Relaxed point defects in V3S4 (P63/m)

Each is one defect in a periodic cell, named by the atoms that it adds and removes. Nearby atoms may have rearranged, and its site needn't be the most stable one. Unless it was free, the lattice is the bulk crystal's, which may come from another functional.

One interstitial Ag atom (AgS32V24, net moment 1 μB), relaxed in r2SCAN with the lattice free:
57
Lattice="-4.657 -8.048 3.4974 4.6876 -8.0368 -3.4275 -0.0318 -0.0578 13.8056" pbc="T T T"
S 2.787 -10.469 -0.826
V -0.8 -6.944 0.822
S -0.014 -10.669 0.885
S 1.531 -7.578 0.894
V 1.802 -5.089 0.9
V -1.107 -3.853 0.906
S 1.173 -2.728 0.866
S -1.233 -13.193 2.633
V 1.044 -12.141 2.617
V -1.807 -10.885 2.594
S 2.783 -10.484 2.617
V 0.766 -9.06 2.633
S -1.541 -8.374 2.603
S -0.027 -5.315 2.608
S 1.566 -7.637 4.326
V -0.715 -6.911 4.332
S -2.879 -5.557 4.328
V 1.736 -5.166 4.348
S 1.177 -2.82 4.325
S -0.021 -10.684 4.35
Ag -3.581 -8.129 4.353
V -1.102 -3.877 4.353
S -1.246 -13.201 6.113
V 1.052 -12.162 6.065
V -1.815 -10.893 6.091
S 2.783 -10.487 6.08
V 0.778 -9.063 6.096
S -1.525 -8.367 6.122
S -0.036 -5.332 6.063
S -0.017 -10.691 7.8
S 1.555 -7.643 7.79
V -0.739 -6.912 7.815
S -2.827 -5.544 7.801
V 1.73 -5.181 7.788
V -1.11 -3.864 7.809
S 1.173 -2.836 7.751
S -1.265 -13.203 9.538
V 1.041 -12.172 9.508
V -1.835 -10.892 9.497
S 2.77 -10.499 9.536
S -1.551 -8.373 9.536
S -0.032 -5.329 9.525
V 0.741 -9.074 9.552
S -0.042 -10.706 11.238
S 1.555 -7.65 11.23
V -0.747 -6.945 11.245
S -2.824 -5.556 11.249
V 1.729 -5.18 11.247
S 1.174 -2.842 11.22
V -1.114 -3.878 11.267
V 1.016 -12.187 12.941
V -1.873 -10.921 12.943
S -1.585 -8.428 12.934
S -1.274 -13.229 12.985
V 0.742 -9.066 13
S -0.031 -5.346 12.974
S -2.866 -5.58 14.685
